Relaxed structures: Ba0.5Pb0.5HfO3/Ba0.5Pb0.5Hf0.5Ti0.5O3 on BiIn0.75Lu0.25O3(001)

Each layer is strained to the substrate's lattice, and an alloy is one ordered cell. In a superlattice, the layers' middles were held while the interfaces relaxed.

Bulk Ba0.5Pb0.5HfO3, strained in its (001) plane, started from a⁻a⁻c⁺ tilts (Ba0.5Pb0.5HfO3), relaxed in r2SCAN:
{"group": "Cmcm", "cell": {"a": 8.224, "b": 8.224, "c": 8.367}, "sites": [["Ba", "4c", 0, 0.0073, 0.75], ["Hf", "8d", 0.25, 0.25, 0], ["O", "8e", 0.2258, 0, 0], ["O", "8f", 0, 0.2727, 0.524], ["O", "8g", 0.2195, 0.2591, 0.25], ["Pb", "4c", 0, 0.476, 0.25]]}

Bulk Ba0.5Pb0.5HfO3, strained in its (001) plane, started from a⁻a⁻c⁻ tilts (Ba0.5Pb0.5HfO3), relaxed in r2SCAN:
{"group": "P2/c", "cell": {"a": 5.815, "b": 5.815, "c": 8.372, "beta": 90.17}, "sites": [["Ba", "2e", 0, 0.4976, 0.25], ["Hf", "2a", 0, 0, 0], ["Hf", "2b", 0.5, 0.5, 0], ["O", "2e", 0, 0.0171, 0.75], ["O", "2f", 0.5, 0.4659, 0.75], ["O", "4g", 0.2181, 0.2824, 0.0075], ["O", "4g", 0.2829, 0.2175, 0.4903], ["Pb", "2f", 0.5, 0.0225, 0.75]]}

Bulk Ba0.5Pb0.5Hf0.5Ti0.5O3, strained in its (001) plane, started from a⁻a⁻c⁺ tilts (Ba0.5Pb0.5Hf0.5Ti0.5O3), relaxed in r2SCAN:
{"group": "P-1", "cell": {"a": 5.815, "b": 5.815, "c": 8.056, "alpha": 90.23, "beta": 90.23, "gamma": 90.0}, "sites": [["Ba", "2i", 0.497, 0.0029, 0.25], ["Hf", "1a", 0, 0, 0], ["Hf", "1h", 0.5, 0.5, 0.5], ["O", "2i", 0.0011, 0.0115, 0.7428], ["O", "2i", 0.2427, 0.2453, 0.5009], ["O", "2i", 0.2447, 0.7569, 0.5006], ["O", "2i", 0.2547, 0.2573, 0.9991], ["O", "2i", 0.2569, 0.7447, 0.0003], ["O", "2i", 0.4887, 0.4986, 0.7572], ["Pb", "2i", 0.0237, 0.4764, 0.75], ["Ti", "1b", 0, 0, 0.5], ["Ti", "1e", 0.5, 0.5, 0]]}

Bulk Ba0.5Pb0.5Hf0.5Ti0.5O3, strained in its (001) plane, started from a⁻a⁻c⁻ tilts (Ba0.5Pb0.5Hf0.5Ti0.5O3), relaxed in r2SCAN:
{"group": "P-1", "cell": {"a": 5.815, "b": 5.815, "c": 8.057, "alpha": 90.23, "beta": 90.24, "gamma": 90.0}, "sites": [["Ba", "2i", 0.497, 0.0029, 0.25], ["Hf", "1a", 0, 0, 0], ["Hf", "1h", 0.5, 0.5, 0.5], ["O", "2i", 0.0011, 0.0112, 0.7428], ["O", "2i", 0.2427, 0.2453, 0.5009], ["O", "2i", 0.2447, 0.7569, 0.5006], ["O", "2i", 0.2548, 0.2573, 0.9991], ["O", "2i", 0.2569, 0.7447, 0.0003], ["O", "2i", 0.4885, 0.4987, 0.7572], ["Pb", "2i", 0.0241, 0.4771, 0.75], ["Ti", "1b", 0, 0, 0.5], ["Ti", "1e", 0.5, 0.5, 0]]}

A superlattice of the two layers (12 Ba, 19 Hf, 72 O, 12 Pb and 5 Ti atoms), relaxed in r2SCAN:
120
Lattice="5.815 0 0 0 5.815 0 0.0907 0.0902 49.3464" pbc="T T T"
O 4.545 4.201 0.022
Ba 2.89 0.038 2.027
O 3.042 2.893 2.016
Pb 5.628 3.237 2.09
O 5.806 5.701 2.077
Ti 5.81 0.14 4.034
O 4.451 4.303 4.034
O 1.456 4.381 4.043
O 4.398 1.349 4.064
O 1.446 1.37 4.051
Hf 2.838 2.94 4.054
Pb 5.653 3.18 6.034
O 5.815 5.7 5.984
Ba 2.907 0.043 6.065
O 3.026 2.933 6.111
O 4.367 4.352 8.049
Hf 0.033 0.033 8.056
O 1.514 1.529 8.063
O 4.354 1.517 8.058
Ti 2.94 2.94 8.056
O 1.527 4.363 8.054
O 2.883 2.94 10.012
Ba 2.966 0.024 10.07
O 0.048 0.108 10.128
Pb 0.179 2.811 10.07
Ti 0.049 0.049 12.084
O 1.461 1.475 12.077
O 4.441 1.463 12.089
Hf 2.957 2.957 12.084
O 4.453 4.438 12.091
O 1.473 4.451 12.079
O 0.051 5.805 14.04
Ba 2.948 0.074 14.098
Pb 5.735 3.102 14.098
O 3.031 2.973 14.156
Hf 0.034 0.14 16.104
O 1.596 1.536 16.102
O 4.398 1.511 16.087
Ti 2.863 2.979 16.096
O 4.487 4.342 16.111
O 1.62 4.394 16.096
Ba 2.937 0.083 18.118
O 3.092 2.968 18.057
Pb 5.601 3.237 18.107
O 0.065 5.75 18.18
Ti 0.037 0.183 20.14
O 4.441 1.387 20.114
Hf 2.872 2.989 20.127
O 4.509 4.343 20.107
O 1.492 1.419 20.155
O 1.517 4.442 20.157
Pb 5.676 3.291 22.079
O 5.818 5.73 22.108
Ba 2.938 0.097 22.166
O 3.138 2.985 22.167
Hf 0.063 0.131 24.235
O 1.497 1.549 24.222
Hf 2.931 2.98 24.25
O 1.649 4.54 24.211
O 4.309 1.382 24.262
O 4.591 4.276 24.261
Ba 2.944 0.112 26.329
O 3.118 3.008 26.339
Pb 5.64 3.24 26.308
O 0.072 5.745 26.326
O 4.643 4.242 28.343
Hf 0.071 0.119 28.427
O 4.309 1.376 28.43
Hf 2.95 2.999 28.432
O 1.69 4.573 28.446
O 1.479 1.589 28.509
Ba 2.944 0.136 30.527
O 3.228 3.104 30.518
Pb 5.708 3.191 30.486
O 5.785 5.671 30.515
O 1.412 1.676 32.412
Hf 0.091 0.09 32.613
O 4.311 1.403 32.613
Hf 2.998 2.998 32.613
O 1.685 4.592 32.612
O 4.584 4.319 32.813
O 0.215 0.321 34.704
Pb 0.23 2.858 34.704
O 2.767 2.874 34.704
Ba 3.041 5.863 34.704
O 4.584 4.319 36.595
Hf 0.091 0.09 36.796
O 4.311 1.403 36.796
Hf 2.998 2.998 36.796
O 1.685 4.592 36.796
O 1.412 1.676 36.997
Ba 2.956 0.133 38.888
O 3.229 3.122 38.888
Pb 5.766 3.138 38.888
O 5.781 5.675 38.888
O 1.494 1.6 40.845
Hf 0.087 0.125 40.962
O 4.335 1.399 40.951
Hf 2.97 3.006 40.962
O 1.695 4.574 40.956
O 4.636 4.273 41.086
Ba 2.976 0.123 43.053
O 3.12 2.978 43.052
Pb 5.67 3.248 43.062
O 0.115 5.799 43.054
Hf 0.095 0.147 45.136
O 4.341 1.406 45.148
Hf 2.955 3.006 45.132
O 4.637 4.281 45.06
O 1.693 4.574 45.137
O 1.519 1.582 45.221
Ba 2.962 0.138 47.219
O 3.22 3.103 47.215
Pb 5.677 3.247 47.232
O 5.837 5.697 47.227
O 1.518 1.586 49.23
Hf 0.091 0.155 49.306
O 4.335 1.404 49.28
Hf 2.965 3.011 49.293
O 1.686 4.574 49.325
